Relaxed crystal structures

TlFe2Se2 (I4/mmm), relaxed in r2SCAN:
{"group": "I4/mmm", "cell": {"a": 3.84, "c": 14.702}, "sites": [["Tl", "2a", 0, 0, 0], ["Fe", "4d", 0, 0.5, 0.25], ["Se", "4e", 0, 0, 0.3596]]}

Fe2InSe2 (C2/m), relaxed in r2SCAN:
{"group": "C2/m", "cell": {"a": 14.938, "b": 3.691, "c": 3.922, "beta": 101.53}, "sites": [["Fe", "4i", 0.258, 0, 0.7956], ["In", "2a", 0, 0, 0], ["Se", "4i", 0.3588, 0, 0.3724]]}

TlFe2Se2 (C2/m), relaxed in r2SCAN:
{"group": "C2/m", "cell": {"a": 15.368, "b": 3.758, "c": 7.621, "beta": 102.62}, "sites": [["Tl", "4i", 0.0033, 0, 0.7488], ["Fe", "4i", 0.2489, 0, 0.1177], ["Fe", "4i", 0.258, 0, 0.6547], ["Se", "4i", 0.3507, 0, 0.429], ["Se", "4i", 0.3676, 0, 0.9413]]}

LiCo2Se2 (I4/mmm), relaxed in r2SCAN:
{"group": "I4/mmm", "cell": {"a": 3.662, "c": 13.413}, "sites": [["Li", "2a", 0, 0, 0], ["Co", "4d", 0, 0.5, 0.25], ["Se", "4e", 0, 0, 0.371]]}

CuCo2Se2 (I4/mmm), relaxed in r2SCAN:
{"group": "I4/mmm", "cell": {"a": 3.756, "c": 15.008}, "sites": [["Cu", "2a", 0, 0, 0], ["Co", "4d", 0, 0.5, 0.25], ["Se", "4e", 0, 0, 0.15]]}

NiCo2Se2 (I4/mmm), relaxed in r2SCAN:
{"group": "I4/mmm", "cell": {"a": 3.662, "c": 15.091}, "sites": [["Ni", "2a", 0, 0, 0], ["Co", "4d", 0, 0.5, 0.25], ["Se", "4e", 0, 0, 0.1483]]}
